Relaxed point defects in PaAl4 (Imma)

Each is one defect in a periodic cell, named by the atoms that it adds and removes. Nearby atoms may have rearranged, and its site needn't be the most stable one. Unless it was free, the lattice is the bulk crystal's, which may come from another functional.

One interstitial H atom (Al16HPa4), relaxed in r2SCAN with the lattice free:
21
Lattice="-4.3755 6.3724 0 0.0025 12.7466 0 -6.5632 9.5586 -6.7947" pbc="T T T"
Al -6.591 15.94 -6.788
Al -6.578 18.977 -6.788
Al -6.595 12.971 -6.69
Al -6.574 21.946 -6.69
H -6.586 11.086 -6.217
Al -8.773 14.272 -5.258
Pa -8.903 17.461 -5.21
Al -8.772 20.645 -5.246
Pa -8.642 23.829 -5.21
Al -6.603 15.728 -4.112
Al -6.566 19.189 -4.112
Al -6.602 13.017 -3.995
Al -6.567 21.9 -3.995
Al -4.371 12.909 -2.692
Al -4.423 15.637 -2.692
Al -4.424 6.548 -2.606
Al -4.372 9.25 -2.606
Pa -2.21 4.713 -1.578
Al -2.17 7.909 -1.5
Pa -2.209 11.086 -1.543
Al -2.248 14.264 -1.5
